Relaxed crystal structures

Lu2O2S (P63/mmc), relaxed in r2SCAN:
{"group": "P6_3/mmc", "cell": {"a": 3.691, "c": 13.051}, "sites": [["Lu", "4f", "1/3", "2/3", 0.1079], ["O", "4f", "1/3", "2/3", 0.9352], ["S", "2b", 0, 0, 0.25]]}

Lu4O5S (P-3m1), relaxed in r2SCAN:
{"group": "P-3m1", "cell": {"a": 3.636, "c": 12.193}, "sites": [["Lu", "2d", "1/3", "2/3", 0.1518], ["Lu", "2d", "2/3", "1/3", 0.3846], ["O", "2d", "1/3", "2/3", 0.3376], ["O", "2d", "2/3", "1/3", 0.1996], ["O", "1b", 0, 0, 0.5], ["S", "1a", 0, 0, 0]]}

Lu4O5S (P2/m), relaxed in r2SCAN:
{"group": "P2/m", "cell": {"a": 6.475, "b": 3.621, "c": 12.822, "beta": 101.05}, "sites": [["S", "1a", 0, 0, 0], ["S", "1e", 0.5, 0.5, 0], ["Lu", "2m", 0.3975, 0, 0.1512], ["Lu", "2n", 0.8852, 0.5, 0.1418], ["O", "2m", 0.7397, 0, 0.1872], ["O", "2n", 0.2363, 0.5, 0.1949], ["O", "2m", 0.4811, 0, 0.3316], ["O", "2n", 0.9474, 0.5, 0.3238], ["Lu", "2m", 0.8272, 0, 0.3736], ["Lu", "2n", 0.2868, 0.5, 0.3685], ["O", "2m", 0.1946, 0, 0.4597]]}

Lu6O7S2 (P-3m1), relaxed in r2SCAN:
{"group": "P-3m1", "cell": {"a": 3.658, "c": 18.658}, "sites": [["Lu", "2d", "2/3", "1/3", 0.0762], ["Lu", "2d", "1/3", "2/3", 0.274], ["Lu", "2d", "2/3", "1/3", 0.4251], ["O", "2d", "1/3", "2/3", 0.0451], ["O", "2d", "2/3", "1/3", 0.3049], ["O", "2d", "1/3", "2/3", 0.3949], ["O", "1b", 0, 0, 0.5], ["S", "2c", 0, 0, 0.1751]]}

Lu4O5S (P21/m), relaxed in r2SCAN:
{"group": "P2_1/m", "cell": {"a": 9.016, "b": 3.562, "c": 8.764, "beta": 96.87}, "sites": [["Lu", "2e", 0.1627, 0.25, 0.0291], ["Lu", "2e", 0.9071, 0.75, 0.3376], ["Lu", "2e", 0.4326, 0.75, 0.8395], ["Lu", "2e", 0.699, 0.25, 0.6249], ["S", "2e", 0.3889, 0.25, 0.6074], ["O", "2e", 0.1739, 0.75, 0.8282], ["O", "2e", 0.0729, 0.75, 0.1423], ["O", "2e", 0.3897, 0.25, 0.9636], ["O", "2e", 0.6757, 0.75, 0.756], ["O", "2e", 0.8894, 0.25, 0.5054]]}

Hf4O5S3 (R3), relaxed in r2SCAN:
{"group": "R3", "cell": {"a": 7.796, "c": 9.956}, "sites": [["Hf", "3a", 0, 0, 0.085], ["Hf", "9b", 0.246, 0.3666, 0.3141], ["S", "9b", 0.6106, 0.5517, 0.23], ["O", "3a", 0, 0, 0.2922], ["O", "3a", 0, 0, 0.6558], ["O", "9b", 0.0552, 0.7706, 0.1178]]}

Lu2O2(SO3) (P-1), relaxed in r2SCAN:
{"group": "P-1", "cell": {"a": 6.475, "b": 4.137, "c": 8.05, "alpha": 90.12, "beta": 108.02, "gamma": 107.6}, "sites": [["Lu", "2i", 0.3486, 0.6807, 0.097], ["Lu", "2i", 0.3387, 0.6876, 0.573], ["S", "2i", 0.9716, 0.035, 0.2396], ["O", "2i", 0.5136, 0.2516, 0.1266], ["O", "2i", 0.4711, 0.259, 0.6205], ["O", "2i", -0.004, 0.2763, 0.0969], ["O", "2i", -0.0028, 0.2774, 0.3959], ["O", "2i", 0.1903, 0.9442, 0.2933]]}

Lu2O2(SO3) (Cc), relaxed in r2SCAN:
{"group": "Cc", "cell": {"a": 12.375, "b": 4.143, "c": 8.034, "beta": 109.52}, "sites": [["Lu", "4a", 0.178, 0.4988, 0.087], ["Lu", "4a", 0.8342, 0.5141, 0.9176], ["S", "4a", 0.9947, 0.0468, 0.2432], ["O", "4a", 0.2615, 0.997, 0.1302], ["O", "4a", 0.7691, 0.0227, 0.8832], ["O", "4a", 1.0054, 0.2821, 0.1008], ["O", "4a", 1.0048, 0.2751, 0.3994], ["O", "4a", 0.1047, 0.8573, 0.2999]]}

Lu2O2(SO3) (Cc), relaxed in r2SCAN:
{"group": "Cc", "cell": {"a": 13.721, "b": 3.903, "c": 7.605, "beta": 106.04}, "sites": [["Lu", "4a", 0.168, 0.4807, 0.086], ["Lu", "4a", 0.8278, 0.5012, 0.9152], ["S", "4a", -0.0035, 0.0769, 0.2533], ["O", "4a", 0.2433, 0.9819, 0.1213], ["O", "4a", 0.7518, 0.013, 0.8757], ["O", "4a", -0.0031, 0.2719, 0.0757], ["O", "4a", 0.0895, 0.8488, 0.2892], ["O", "4a", 0.905, 0.8427, 0.1951]]}
